Relaxed crystal structures

Ag2CuPO4 (P1), relaxed in PBE0:
{"group": "P1", "cell": {"a": 4.913, "b": 4.959, "c": 5.517, "alpha": 63.22, "beta": 64.6, "gamma": 86.45}, "sites": [["Ag", "1a", 0, 0, 0], ["Ag", "1a", 0.2533, 0.7771, 0.4985], ["Cu", "1a", 0.4211, 0.6052, 0.0262], ["P", "1a", 0.7169, 0.2345, 0.5058], ["O", "1a", 0.0166, 0.4566, 0.3404], ["O", "1a", 0.4601, 0.3438, 0.7039], ["O", "1a", 0.6377, 0.2068, 0.2755], ["O", "1a", 0.7684, 0.9147, 0.714]]}
